Relaxed surfaces of Co18Ge3Au20 (P3)

Miller indices refer to the conventional cell with roughly a = 5.0 Å, c = 27.6 Å. A slab's termination, or an adsorbate's site, needn't be the most stable one. Unless it was free, the lattice is the bulk crystal's, which may come from another functional.

A (0001) slab (20 Au, 18 Co and 3 Ge atoms, net moment 31.7 μB), relaxed in r2SCAN with the first 28 atoms held:
41
Lattice="4.9951 0 0 -2.4975 4.3259 0 0 0 39.4946" pbc="T T F"
Au 0 0 11.944
Au 2.498 1.442 11.937
Au 0 2.884 11.97
Au 3.331 0.002 14.367
Au 0.834 1.44 14.367
Au 3.328 2.883 14.367
Au 1.654 0.021 16.792
Au 4.15 1.422 16.792
Au 1.689 2.883 16.792
Au 0 2.884 19.094
Au 0 0 19.315
Au 2.498 1.442 19.339
Co 1.239 0.715 21.662
Co 3.756 0.716 21.662
Ge 0 2.884 21.673
Co 2.497 2.895 21.662
Co 0 1.415 23.719
Co 2.498 1.442 23.743
Co -1.272 3.618 23.719
Co 1.272 3.618 23.719
Co 0 0 25.729
Co -1.245 2.165 25.732
Co 1.245 2.165 25.732
Co 0 4.321 25.732
Co 1.228 0.708 27.734
Co 3.768 0.709 27.734
Co 2.497 2.909 27.734
Co 0 2.884 27.79
Au 3.331 0.001 7.095
Au 0.833 1.441 7.095
Au 3.329 2.884 7.095
Au -0.83 1.444 9.545
Au 1.662 2.885 9.545
Au -0.832 4.323 9.545
Co 0 1.439 29.787
Ge 2.498 1.442 29.8
Co -1.252 3.606 29.787
Co 1.252 3.607 29.787
Ge 0 2.884 32.018
Au 0 0 32.1
Au 2.498 1.442 32.424

A (0001) slab (20 Au, 18 Co and 3 Ge atoms, net moment 31.7 μB), relaxed in r2SCAN with the first 29 atoms held:
41
Lattice="4.9951 0 0 -2.4975 4.3259 0 0 0 39.3904" pbc="T T F"
Au 0 2.884 11.837
Au 0 0 12.058
Au 2.498 1.442 12.083
Co 1.239 0.715 14.405
Co 3.756 0.716 14.405
Ge 0 2.884 14.417
Co 2.497 2.895 14.405
Co 0 1.415 16.463
Co 2.498 1.442 16.486
Co -1.272 3.618 16.463
Co 1.272 3.618 16.463
Co 0 0 18.472
Co -1.245 2.165 18.476
Co 1.245 2.165 18.476
Co 0 4.321 18.476
Co 1.228 0.708 20.477
Co 3.768 0.709 20.477
Co 0 2.884 20.533
Co 2.497 2.909 20.477
Co 0.004 1.434 22.527
Ge 2.498 1.442 22.526
Co -1.258 3.606 22.527
Co 1.254 3.612 22.527
Ge 0 2.884 24.646
Au 0 0 24.859
Au 2.498 1.442 25.128
Au 0.809 1.44 27.42
Au -1.655 2.905 27.42
Au 0.846 4.307 27.42
Au 0.83 1.446 7.075
Au -1.661 2.884 7.075
Au 0.831 4.322 7.075
Au 1.652 0.026 9.544
Au 4.147 1.418 9.544
Au 1.693 2.882 9.544
Au -0.83 1.447 29.841
Au 1.659 2.884 29.841
Au -0.83 4.321 29.841
Au 0 0 32.297
Au 2.498 1.442 32.29
Au 0 2.884 32.314

A (0001) slab with C added as an adsorbate (20 Au, 1 C, 18 Co and 3 Ge atoms, net moment 31.8 μB), relaxed in r2SCAN with the first 34 atoms held:
42
Lattice="4.9951 0 0 -2.4975 4.3259 0 0 0 39.4946" pbc="T T F"
Au 3.331 0.001 5.845
Au 0.833 1.441 5.845
Au 3.329 2.884 5.845
Au -0.83 1.444 8.295
Au 1.662 2.885 8.295
Au -0.832 4.323 8.295
Au 0 0 10.694
Au 2.498 1.442 10.687
Au 0 2.884 10.72
Au 3.331 0.002 13.117
Au 0.834 1.44 13.117
Au 3.328 2.883 13.117
Au 1.654 0.021 15.542
Au 4.15 1.422 15.542
Au 1.689 2.883 15.542
Au 0 2.884 17.844
Au 0 0 18.065
Au 2.498 1.442 18.089
Co 1.239 0.715 20.412
Co 3.756 0.716 20.412
Ge 0 2.884 20.423
Co 2.497 2.895 20.412
Co 0 1.415 22.469
Co 2.498 1.442 22.493
Co -1.272 3.618 22.469
Co 1.272 3.618 22.469
Co 0 0 24.479
Co -1.245 2.165 24.482
Co 1.245 2.165 24.482
Co 0 4.321 24.482
Co 1.228 0.708 26.484
Co 3.768 0.709 26.484
Co 0 2.884 26.54
Co 2.497 2.909 26.484
Ge 2.518 1.474 28.504
Co -1.239 3.624 28.49
Co 1.268 3.652 28.509
Co 0.062 1.454 28.861
C 0.216 1.491 30.778
Ge -0.648 3.179 30.824
Au 1.913 3.977 31.264
Au 2.168 1.296 31.523

A (0001) slab with C added as an adsorbate (20 Au, 1 C, 18 Co and 3 Ge atoms, net moment 31.9 μB), relaxed in r2SCAN with the first 34 atoms held:
42
Lattice="4.9951 0 0 -2.4975 4.3259 0 0 0 39.4946" pbc="T T F"
Au 3.331 0.001 5.845
Au 0.833 1.441 5.845
Au 3.329 2.884 5.845
Au -0.83 1.444 8.295
Au 1.662 2.885 8.295
Au -0.832 4.323 8.295
Au 0 0 10.694
Au 2.498 1.442 10.687
Au 0 2.884 10.72
Au 3.331 0.002 13.117
Au 0.834 1.44 13.117
Au 3.328 2.883 13.117
Au 1.654 0.021 15.542
Au 4.15 1.422 15.542
Au 1.689 2.883 15.542
Au 0 2.884 17.844
Au 0 0 18.065
Au 2.498 1.442 18.089
Co 1.239 0.715 20.412
Co 3.756 0.716 20.412
Ge 0 2.884 20.423
Co 2.497 2.895 20.412
Co 0 1.415 22.469
Co 2.498 1.442 22.493
Co -1.272 3.618 22.469
Co 1.272 3.618 22.469
Co 0 0 24.479
Co -1.245 2.165 24.482
Co 1.245 2.165 24.482
Co 0 4.321 24.482
Co 1.228 0.708 26.484
Co 3.768 0.709 26.484
Co 0 2.884 26.54
Co 2.497 2.909 26.484
Ge 2.477 1.436 28.53
Co -1.244 3.571 28.515
Co 0.006 1.419 28.553
Co 1.275 3.631 28.603
Ge -0.192 2.704 30.631
Au 0.304 0.097 30.998
C 0.896 3.973 31.504
Au 2.631 1.562 31.613

A (0001) slab (20 Au, 18 Co and 3 Ge atoms, net moment 31.6 μB), relaxed in r2SCAN with the first 34 atoms held:
41
Lattice="4.9951 0 0 -2.4975 4.3259 0 0 0 39.4946" pbc="T T F"
Au 3.331 0.001 5.845
Au 0.833 1.441 5.845
Au 3.329 2.884 5.845
Au -0.83 1.444 8.295
Au 1.662 2.885 8.295
Au -0.832 4.323 8.295
Au 0 0 10.694
Au 2.498 1.442 10.687
Au 0 2.884 10.72
Au 3.331 0.002 13.117
Au 0.834 1.44 13.117
Au 3.328 2.883 13.117
Au 1.654 0.021 15.542
Au 4.15 1.422 15.542
Au 1.689 2.883 15.542
Au 0 2.884 17.844
Au 0 0 18.065
Au 2.498 1.442 18.089
Co 1.239 0.715 20.412
Co 3.756 0.716 20.412
Ge 0 2.884 20.423
Co 2.497 2.895 20.412
Co 0 1.415 22.469
Co 2.498 1.442 22.493
Co -1.272 3.618 22.469
Co 1.272 3.618 22.469
Co 0 0 24.479
Co -1.245 2.165 24.482
Co 1.245 2.165 24.482
Co 0 4.321 24.482
Co 1.228 0.708 26.484
Co 3.768 0.709 26.484
Co 0 2.884 26.54
Co 2.497 2.909 26.484
Co 1.222 3.591 28.525
Co 0.004 1.432 28.555
Ge 2.504 1.446 28.551
Co -1.258 3.615 28.556
Ge -0.017 2.881 30.775
Au 2.431 4.296 30.849
Au 2.435 1.416 31.182

A (0001) slab with CH3 added as an adsorbate (20 Au, 1 C, 18 Co, 3 Ge and 3 H atoms, net moment 31.5 μB), relaxed in r2SCAN with the first 34 atoms held:
45
Lattice="4.9951 0 0 -2.4975 4.3259 0 0 0 39.4946" pbc="T T F"
Au 3.331 0.001 5.845
Au 0.833 1.441 5.845
Au 3.329 2.884 5.845
Au -0.83 1.444 8.295
Au 1.662 2.885 8.295
Au -0.832 4.323 8.295
Au 0 0 10.694
Au 2.498 1.442 10.687
Au 0 2.884 10.72
Au 3.331 0.002 13.117
Au 0.834 1.44 13.117
Au 3.328 2.883 13.117
Au 1.654 0.021 15.542
Au 4.15 1.422 15.542
Au 1.689 2.883 15.542
Au 0 2.884 17.844
Au 0 0 18.065
Au 2.498 1.442 18.089
Co 1.239 0.715 20.412
Co 3.756 0.716 20.412
Ge 0 2.884 20.423
Co 2.497 2.895 20.412
Co 0 1.415 22.469
Co 2.498 1.442 22.493
Co -1.272 3.618 22.469
Co 1.272 3.618 22.469
Co 0 0 24.479
Co -1.245 2.165 24.482
Co 1.245 2.165 24.482
Co 0 4.321 24.482
Co 1.228 0.708 26.484
Co 3.768 0.709 26.484
Co 0 2.884 26.54
Co 2.497 2.909 26.484
Co 0 1.453 28.539
Co -1.24 3.6 28.539
Co 1.239 3.599 28.539
Ge 2.497 1.442 28.556
Ge -0.002 2.885 30.671
Au 4.992 0.001 30.781
Au 2.493 1.444 31.216
C 2.491 1.446 33.328
H 3.052 0.58 33.672
H 1.46 1.394 33.67
H 2.961 2.366 33.67

A (0001) slab with CH3 added as an adsorbate (20 Au, 1 C, 18 Co, 3 Ge and 3 H atoms, net moment 31.8 μB), relaxed in r2SCAN with the first 34 atoms held:
45
Lattice="4.9951 0 0 -2.4975 4.3259 0 0 0 39.4946" pbc="T T F"
Au 3.331 0.001 5.845
Au 0.833 1.441 5.845
Au 3.329 2.884 5.845
Au -0.83 1.444 8.295
Au 1.662 2.885 8.295
Au -0.832 4.323 8.295
Au 0 0 10.694
Au 2.498 1.442 10.687
Au 0 2.884 10.72
Au 3.331 0.002 13.117
Au 0.834 1.44 13.117
Au 3.328 2.883 13.117
Au 1.654 0.021 15.542
Au 4.15 1.422 15.542
Au 1.689 2.883 15.542
Au 0 2.884 17.844
Au 0 0 18.065
Au 2.498 1.442 18.089
Co 1.239 0.715 20.412
Co 3.756 0.716 20.412
Ge 0 2.884 20.423
Co 2.497 2.895 20.412
Co 0 1.415 22.469
Co 2.498 1.442 22.493
Co -1.272 3.618 22.469
Co 1.272 3.618 22.469
Co 0 0 24.479
Co -1.245 2.165 24.482
Co 1.245 2.165 24.482
Co 0 4.321 24.482
Co 1.228 0.708 26.484
Co 3.768 0.709 26.484
Co 0 2.884 26.54
Co 2.497 2.909 26.484
Ge 2.485 1.436 28.446
Co 1.251 3.608 28.441
Co -0.035 1.45 28.671
Co -1.261 3.573 28.672
Au 2.095 4.102 30.86
Au 2.021 1.181 30.977
Ge -0.127 2.826 30.961
C -0.504 2.606 32.927
H -0.71 1.562 33.158
H -1.361 3.219 33.203
H 0.384 2.942 33.459
